Relaxed structures: ZnSe/Zn0.25Cd0.75S on GaAs(110)

Each layer is strained to the substrate's lattice, and an alloy is one quasirandom cell.

A superlattice of the two layers (Cd24S32Se32Zn40), relaxed in r2SCAN:
128
Lattice="7.9917 0 0 0 11.302 0 0 0 32.4512" pbc="T T T"
Zn 3.977 0.064 1.018
Zn 7.98 0.062 0.997
Zn 3.985 5.723 1.001
Zn 7.972 5.724 1.015
Se 1.984 9.959 1.047
Se 1.983 4.336 1.086
Se 5.981 4.321 1.061
Se 5.979 9.974 1.089
Se 0 1.479 3.003
Se 3.993 1.484 3.015
Zn 1.994 2.889 3.05
Zn 5.995 2.889 3.041
Se 3.998 7.136 3.007
Se 7.99 7.139 3.014
Zn 1.999 8.543 3.039
Zn 5.994 8.545 3.059
Zn 0.019 0.07 5.01
Zn 4.01 0.07 5.01
Se 2.013 4.31 5.037
Se 6.01 4.308 5.033
Zn 0.017 5.72 5.009
Zn 4.013 5.72 5.008
Se 2.014 9.959 5.032
Se 6.009 9.965 5.041
Se 0.027 1.484 7.014
Se 4.021 1.487 7.007
Zn 2.025 2.895 7.035
Zn 6.022 2.895 7.034
Se 0.026 7.137 7.007
Se 4.022 7.135 7.011
Zn 2.025 8.549 7.035
Zn 6.021 8.546 7.031
Zn 0.034 0.078 9.017
Zn 4.024 0.075 9
Se 2.027 4.312 9.026
Se 6.025 4.311 9.029
Zn 0.033 5.719 8.997
Zn 4.027 5.719 9.005
Se 2.028 9.962 9.034
Se 6.024 9.97 9.015
Se 0.03 1.5 11.017
Se 4.021 1.505 10.979
Zn 2.026 2.917 11.039
Zn 6.023 2.913 11.043
Se 0.029 7.139 10.983
Se 4.024 7.129 11.003
Zn 2.03 8.544 11.037
Zn 6.021 8.54 10.997
Zn 4.018 0.065 12.942
Zn 0.026 0.071 12.998
Se 2.013 4.323 13.047
Zn 0.016 5.73 12.968
Zn 4.02 5.74 13.014
Se 2.02 9.962 13.033
Se 6.016 9.97 12.975
Se 6.017 4.311 13.06
Se 4.001 1.512 14.89
Se 0.003 7.169 14.934
Se 0.014 1.413 15.037
Zn 1.979 2.86 15.023
Se 4.003 7.214 14.971
Zn 6.023 8.608 15.002
Zn 6.026 2.859 15.056
Zn 1.976 8.599 15.081
S 6.103 9.935 16.909
S 1.995 4.016 17.034
Cd 0.013 5.566 17.007
Cd 3.975 5.571 17.019
Zn 0.021 11.279 17.05
Cd 3.96 11.282 17.005
S 5.99 4.049 17.056
S 1.878 9.83 17.072
S 7.985 1.411 18.918
Cd 5.991 8.454 18.948
S 3.989 1.512 19.013
Zn 1.969 2.715 18.971
Zn 6.01 2.721 18.98
S 0.099 7.073 19.022
S 3.863 7.104 19.021
Zn 1.962 8.455 18.987
S 1.969 3.994 20.931
S 5.991 4.021 20.934
S 1.976 9.724 20.944
Cd 0.013 0.003 21.033
Cd 3.964 5.551 21.021
Cd 7.989 5.562 21.029
Cd 3.95 11.283 21.01
S 5.982 9.82 21.054
Cd 6.015 2.745 23.142
Cd 1.957 2.763 23.141
S 3.976 6.935 23.147
S 3.974 1.281 23.152
S 7.978 6.9 23.16
Cd 1.963 8.474 23.158
Cd 5.995 8.457 23.164
S 0.005 1.182 23.273
S 6.091 9.928 25.22
S 1.986 4.034 25.319
S 5.977 4.062 25.313
Cd 0 5.572 25.302
Cd 3.965 5.58 25.276
S 1.866 9.824 25.328
Zn 0.009 11.264 25.273
Cd 3.949 11.268 25.294
S 7.98 1.408 27.135
Zn 1.965 2.709 27.225
Zn 6.006 2.718 27.211
Zn 1.957 8.471 27.241
S 3.986 1.503 27.293
S 0.097 7.08 27.309
S 3.858 7.118 27.268
Cd 5.988 8.466 27.262
S 5.986 4.035 29.147
S 1.969 3.987 29.179
S 1.98 9.744 29.188
Cd 0.008 0.015 29.263
Cd 3.951 0.009 29.332
Cd 3.955 5.546 29.259
Cd 0.003 5.554 29.32
S 5.976 9.831 29.362
Cd 1.978 2.806 31.419
Cd 5.981 2.803 31.367
S 3.974 6.869 31.434
Cd 1.988 8.433 31.355
Cd 5.97 8.414 31.439
S 3.976 1.285 31.507
S 7.979 1.269 31.466
S 7.98 6.891 31.466
